Relaxed surfaces of Ti5B6 (Cmmm)

Miller indices refer to the conventional cell with roughly a = 3.0 Å, b = 22.2 Å, c = 3.3 Å. A slab's termination, or an adsorbate's site, needn't be the most stable one. Unless it was free, the lattice is the bulk crystal's, which may come from another functional.

A (010) slab (6 B and 5 Ti atoms), relaxed in r2SCAN with the first 3 atoms held:
11
Lattice="3.0368 0 0 0 3.2649 0 0 0 24.0147" pbc="T T F"
B 0 1.632 10.769
B 1.518 1.632 11.699
Ti 0 0 12.426
Ti 0 0 7.411
B 1.518 1.632 8.103
B 0 1.632 9.005
Ti 1.518 0 9.878
Ti 1.518 1.632 14.214
B 0 0 14.943
B 1.518 0 15.901
Ti 0 1.632 16.58
